Relaxed point defects in W2SSe3 (Cm)

Each is one defect in a periodic cell, named by the atoms that it adds and removes. Nearby atoms may have rearranged, and its site needn't be the most stable one. Unless it was free, the lattice is the bulk crystal's, which may come from another functional.

One S vacancy (S19Se60W40, charge -2), loosely relaxed in r2SCAN+rVV10:
119
Lattice="9.4414 -6.5325 6.5357 -13.1956 0 6.5074 1.8771 -13.065 -6.5216" pbc="T T T"
S -0.015 -13.064 -5.022
Se 3.743 -16.303 -1.696
Se -1.832 -13.071 -1.706
Se -4.695 -11.435 -1.678
Se 3.777 -9.864 -1.663
Se 0.958 -8.186 -1.651
Se -1.872 -6.539 -1.708
Se 0.943 -4.909 -1.669
Se 1.038 -14.7 -1.649
Se 6.458 -14.67 -1.58
Se 1.062 -11.492 -1.616
S -7.534 -13.067 -1.525
S -1.845 -9.809 -1.512
W 10.344 -17.959 0.01
W 1.921 -16.371 0.036
W 7.543 -16.339 0.024
W -0.932 -14.711 0.001
W -9.412 -13.065 -0.024
W -3.731 -13.073 -0.013
W 2.106 -13.139 0.029
W 7.529 -13.058 0.043
W -6.612 -11.439 -0.014
W -0.931 -11.44 0.006
W -3.729 -9.808 -0.007
W 1.942 -9.787 0.042
W -6.616 -8.176 -0.012
W -0.954 -8.168 0.005
W 4.689 -8.17 0.032
W -3.752 -6.541 -0.011
W 1.903 -6.535 0.01
W -0.963 -4.899 -0.002
W -0.966 -1.633 -0.005
W 4.519 -14.722 0.099
W 4.622 -11.414 0.145
S -1.858 -13.074 1.496
S -7.543 -9.808 1.491
S -1.888 -6.532 1.506
S 3.76 -16.385 1.579
S 3.77 -9.758 1.59
Se 6.59 -17.97 1.679
Se -1.877 -16.335 1.703
Se 9.412 -16.336 1.725
Se -4.709 -14.703 1.657
Se 0.969 -14.685 1.674
Se 6.545 -14.716 1.684
Se -7.548 -13.066 1.69
Se 0.986 -11.489 1.663
Se -10.381 -11.438 1.651
Se -4.705 -11.437 1.656
Se 6.593 -11.425 1.724
Se -1.866 -9.813 1.708
Se -10.385 -8.177 1.655
Se -4.709 -8.18 1.66
Se 0.936 -8.159 1.692
Se -7.55 -6.548 1.694
Se 3.767 -6.52 1.718
Se -4.72 -4.904 1.66
Se 0.938 -4.895 1.67
Se -1.893 -3.263 1.701
Se -4.726 -1.642 1.66
Se 0.941 -1.625 1.665
Se 3.807 -13.062 1.843
Se -0.946 -17.963 4.845
Se 1.906 -16.337 4.817
Se -3.806 -13.075 4.83
Se 1.89 -9.812 4.819
Se -3.763 -6.553 4.82
Se 7.552 -6.527 4.826
Se -6.591 -4.906 4.848
Se -9.413 -3.27 4.804
Se -6.577 -1.639 4.843
Se -0.953 -14.701 4.851
Se 4.737 -14.712 4.859
Se -6.71 -11.458 4.921
Se -0.956 -11.45 4.855
Se 4.722 -11.435 4.86
Se -6.609 -8.186 4.865
Se -0.951 -8.183 4.857
Se 4.714 -8.169 4.857
Se -0.937 -4.913 4.868
Se 4.702 -4.887 4.867
S -3.791 -16.321 5.011
S 1.895 -13.077 5.017
S -3.788 -9.825 5.02
S 7.556 -9.8 5.023
S -9.421 -6.549 5.013
S 1.886 -6.538 5.023
S -3.735 -3.276 5.013
W 0.025 -16.338 6.515
W -2.857 -14.704 6.526
W 0.022 -13.08 6.523
W -2.859 -11.454 6.529
W 2.816 -11.446 6.526
W -5.648 -9.806 6.544
W 0.018 -9.821 6.52
W 5.684 -9.804 6.528
W -2.853 -8.191 6.527
W 2.81 -8.181 6.526
W 0.017 -6.556 6.53
W -5.637 -6.541 6.519
W 5.677 -6.54 6.525
W -8.499 -4.902 6.513
W -2.843 -4.921 6.527
W 2.802 -4.913 6.542
W -11.293 -3.266 6.501
W -5.617 -3.272 6.514
W -8.493 -1.633 6.508
S -3.783 -13.081 8.042
S 1.888 -9.816 8.031
S -3.772 -6.551 8.031
S -9.424 -3.262 8.013
Se -0.947 -11.455 8.192
Se -3.778 -9.816 8.237
Se -6.598 -8.167 8.202
Se -0.948 -8.189 8.194
Se 1.884 -6.557 8.235
Se -6.595 -4.895 8.183
Se -0.952 -4.934 8.21
Se -2.816 -8.164 11.366

One W vacancy (S20Se60W39, charge -4), relaxed in r2SCAN+rVV10:
119
Lattice="9.4414 -6.5325 6.5357 -13.1956 0 6.5074 1.8771 -13.065 -6.5216" pbc="T T T"
S 0.027 -13.102 -5.055
Se 3.78 -16.353 -1.712
Se 0.958 -14.724 -1.685
Se 6.578 -14.702 -1.676
Se -1.851 -13.1 -1.708
Se -4.683 -11.469 -1.673
Se 0.947 -11.463 -1.688
Se 3.77 -9.808 -1.714
Se 0.931 -8.205 -1.677
Se -1.911 -6.597 -1.71
Se 0.911 -4.97 -1.684
S 3.773 -13.077 -1.517
S -1.877 -9.844 -1.513
S -7.518 -13.105 -1.378
W 10.31 -17.897 0.022
W 1.913 -16.358 -0.005
W 7.533 -16.319 0.013
W -0.933 -14.734 0.002
W 4.684 -14.71 -0.003
W -3.714 -13.1 0.002
W 1.908 -13.09 -0.008
W 7.53 -13.061 -0.004
W -6.554 -11.501 0.019
W -0.942 -11.468 0
W 4.686 -11.441 -0.003
W -3.737 -9.842 -0.002
W 1.901 -9.837 -0.01
W -6.656 -8.222 0
W -0.967 -8.216 -0.002
W 4.684 -8.178 0.007
W -3.784 -6.592 -0.01
W 1.884 -6.585 -0.003
W -0.999 -4.966 -0.012
W 1.839 -3.335 -0.023
W -0.994 -1.746 -0.027
S 3.775 -16.352 1.509
S -1.854 -13.101 1.511
S -7.595 -9.88 1.479
S 3.763 -9.813 1.509
S -1.913 -6.591 1.5
Se 0.939 -1.632 1.531
Se 6.601 -17.988 1.675
Se -1.864 -16.363 1.719
Se 9.38 -16.301 1.735
Se -4.663 -14.735 1.686
Se 0.959 -14.724 1.675
Se 6.573 -14.7 1.677
Se 3.763 -13.078 1.703
Se -4.673 -11.466 1.684
Se 0.949 -11.465 1.672
Se -10.439 -11.395 1.651
Se 6.579 -11.432 1.677
Se -1.884 -9.839 1.705
Se -4.749 -8.223 1.663
Se 0.933 -8.204 1.668
Se -10.428 -8.139 1.668
Se -7.582 -6.577 1.698
Se 3.754 -6.541 1.709
Se 0.907 -4.955 1.662
Se -4.75 -4.95 1.659
Se -1.922 -3.335 1.7
Se -4.72 -1.666 1.657
Se -7.431 -13.1 1.756
Se -3.79 -13.053 4.809
Se -6.612 -11.428 4.83
Se 1.885 -9.827 4.827
Se -6.609 -8.171 4.847
Se -3.764 -6.543 4.818
Se -0.929 -4.924 4.85
Se -9.438 -3.239 4.832
Se -6.548 -1.668 4.849
Se -0.989 -17.967 4.941
Se 1.851 -16.426 4.864
Se 4.687 -14.76 4.866
Se -0.98 -14.682 4.853
Se 4.687 -11.485 4.862
Se -0.965 -11.433 4.853
Se -0.95 -8.174 4.857
Se 4.718 -8.194 4.862
Se 7.596 -6.549 4.853
Se -6.604 -4.904 4.854
Se 4.724 -4.917 4.861
S -3.809 -16.301 5.004
S 1.866 -13.115 5.025
S 7.506 -9.88 5.005
S -3.78 -9.796 5.007
S 1.898 -6.556 5.023
S -9.43 -6.54 5.007
S -3.733 -3.294 5.009
W -0.058 -16.31 6.536
W -2.886 -14.679 6.524
W -0.012 -13.058 6.525
W 2.788 -11.476 6.53
W -2.873 -11.425 6.52
W 5.655 -9.86 6.527
W -5.646 -9.805 6.518
W 0.007 -9.807 6.525
W -2.853 -8.179 6.529
W 2.811 -8.194 6.53
W 0.026 -6.553 6.53
W 5.693 -6.559 6.523
W -5.638 -6.543 6.518
W -8.514 -4.905 6.516
W -2.825 -4.923 6.528
W 2.82 -4.924 6.529
W -5.589 -3.29 6.523
W -8.419 -1.637 6.538
S -3.804 -13.05 8.027
S 1.879 -9.828 8.033
S -3.77 -6.544 8.035
S -9.467 -3.254 7.991
Se -0.967 -11.433 8.198
Se -3.789 -9.8 8.237
Se -6.609 -8.173 8.187
Se -0.951 -8.174 8.205
Se 1.89 -6.558 8.238
Se -6.606 -4.906 8.187
Se -0.93 -4.924 8.206
Se -2.882 -8.268 11.34
